Relaxed structures: Im-3m Li(110) on I-4 Ti3Ge(110)

8 cells of Li(110) on 2 of Ti3Ge(110), with [1-10] along [001]; the film is strained by +4.4% and +3.6% in the plane and −3.1% along its normal. The learned potential PET-MAD placed the film on the substrate, for up to three pairs of terminations. DFT then relaxed up to 6 Å on each side of the interface, with the rest of the substrate held and the rest of the film rigid, and the same atoms of each slab alone.

The interface (Ge16Li40Ti48), relaxed in r2SCAN+rVV10:
104
Lattice="5.1291 0 0 0 14.4029 0 0 0 38.4" pbc="T T F"
Ti 0.069 3.872 7.311
Ti 2.634 11.074 7.311
Ti 3.899 1.282 7.371
Ge 1.364 1.716 7.438
Ti 1.334 8.483 7.371
Ge 3.928 8.918 7.438
Ti 3.828 6.363 7.811
Ti 1.263 13.564 7.811
Ge 1.248 5.995 8.053
Ge 3.812 13.196 8.053
Ti 2.806 3.744 8.627
Ti 0.241 10.945 8.627
Ti 2.591 0.738 9.72
Ti 0.026 7.939 9.72
Ti 4.931 2.244 9.776
Ti 2.366 9.445 9.776
Ti 4.948 4.976 10.127
Ti 2.383 12.178 10.127
Ti 2.606 6.478 10.231
Ti 0.042 13.679 10.231
Ti 2.757 3.429 11.362
Ti 0.192 10.631 11.362
Ge 1.157 1.248 11.804
Ge 3.722 8.45 11.804
Ti 3.752 0.836 12.336
Ge 1.405 5.435 12.338
Ti 1.188 8.037 12.336
Ge 3.969 12.637 12.338
Ti 3.942 5.962 12.74
Ti 1.377 13.163 12.74
Ti 5.091 3.366 12.861
Ti 2.527 10.568 12.861
Ti 2.527 3.835 14.29
Ti 5.091 11.037 14.29
Ti 1.377 1.24 14.411
Ti 3.942 8.441 14.411
Ge 3.969 1.766 14.813
Ti 1.188 6.366 14.815
Ge 1.405 8.968 14.813
Ti 3.752 13.567 14.815
Ge 3.725 5.962 15.342
Ge 1.164 13.163 15.341
Ti 0.194 3.759 15.789
Ti 2.76 10.965 15.782
Ti 0.063 0.706 16.937
Ti 2.61 7.922 16.927
Ti 2.391 2.246 17.039
Ti 4.957 9.456 17.029
Ti 2.371 4.972 17.344
Ti 4.934 12.165 17.332
Ti 0.029 6.531 17.413
Ti 2.616 13.715 17.411
Ti 2.819 10.663 18.535
Ti 0.239 3.452 18.552
Ge 3.813 1.231 19.067
Ge 1.243 8.49 19.078
Ti 3.825 8.094 19.372
Ti 1.264 0.84 19.452
Ge 1.379 12.636 19.552
Ge 3.973 5.498 19.696
Ti 1.408 5.959 19.693
Ti 2.578 3.366 19.799
Ti 3.935 13.143 19.787
Ti 5.105 10.55 19.975
Li 5.114 4.003 21.531
Li 1.992 8.624 21.52
Li 2.714 11.168 21.482
Li 4.041 1.065 21.59
Li 4.808 7.175 21.853
Li 1.099 13.384 21.945
Li 2.629 5.466 22.117
Li 1.596 2.051 22.241
Li 4.378 9.566 23.445
Li 4.052 13.033 23.75
Li 4.298 2.235 24.175
Li 1.973 7.583 24.168
Li 1.588 11.14 24.187
Li 1.897 3.963 24.29
Li 4.656 5.683 24.302
Li 1.647 0.337 24.372
Li 4.36 0.361 26.558
Li 1.796 2.161 26.558
Li 4.36 3.962 26.558
Li 1.796 5.762 26.558
Li 4.36 7.562 26.558
Li 1.796 9.363 26.558
Li 4.36 11.163 26.558
Li 1.796 12.963 26.558
Li 1.794 0.362 28.922
Li 4.358 2.162 28.922
Li 1.794 3.962 28.922
Li 4.358 5.763 28.922
Li 1.794 7.563 28.922
Li 4.358 9.363 28.922
Li 1.794 11.164 28.922
Li 4.358 12.964 28.922
Li 4.351 0.363 31.243
Li 1.787 2.163 31.243
Li 4.351 3.963 31.243
Li 1.787 5.764 31.243
Li 4.351 7.564 31.243
Li 1.787 9.365 31.243
Li 4.351 11.165 31.243
Li 1.787 12.965 31.243

The strained slab of Im-3m Li(110) alone (Li40), relaxed in r2SCAN+rVV10:
40
Lattice="5.1291 0 0 0 14.4029 0 0 0 22.4" pbc="T T F"
Li 4.33 0.392 6.516
Li 1.766 2.192 6.516
Li 4.33 3.993 6.516
Li 1.766 5.793 6.516
Li 4.33 7.594 6.516
Li 1.766 9.394 6.516
Li 4.33 11.194 6.516
Li 1.766 12.995 6.516
Li 1.773 0.391 8.836
Li 4.338 2.191 8.836
Li 1.773 3.991 8.836
Li 4.338 5.792 8.836
Li 1.773 7.592 8.836
Li 4.338 9.393 8.836
Li 1.773 11.193 8.836
Li 4.338 12.993 8.836
Li 4.341 0.389 11.198
Li 1.776 2.19 11.198
Li 4.341 3.99 11.198
Li 1.776 5.791 11.198
Li 4.341 7.591 11.198
Li 1.776 9.391 11.198
Li 4.341 11.192 11.198
Li 1.776 12.992 11.198
Li 1.774 0.39 13.563
Li 4.339 2.191 13.563
Li 1.774 3.991 13.563
Li 4.339 5.791 13.563
Li 1.774 7.592 13.563
Li 4.339 9.392 13.563
Li 1.774 11.192 13.563
Li 4.339 12.993 13.563
Li 4.332 0.391 15.884
Li 1.767 2.192 15.884
Li 4.332 3.992 15.884
Li 1.767 5.792 15.884
Li 4.332 7.593 15.884
Li 1.767 9.393 15.884
Li 4.332 11.194 15.884
Li 1.767 12.994 15.884
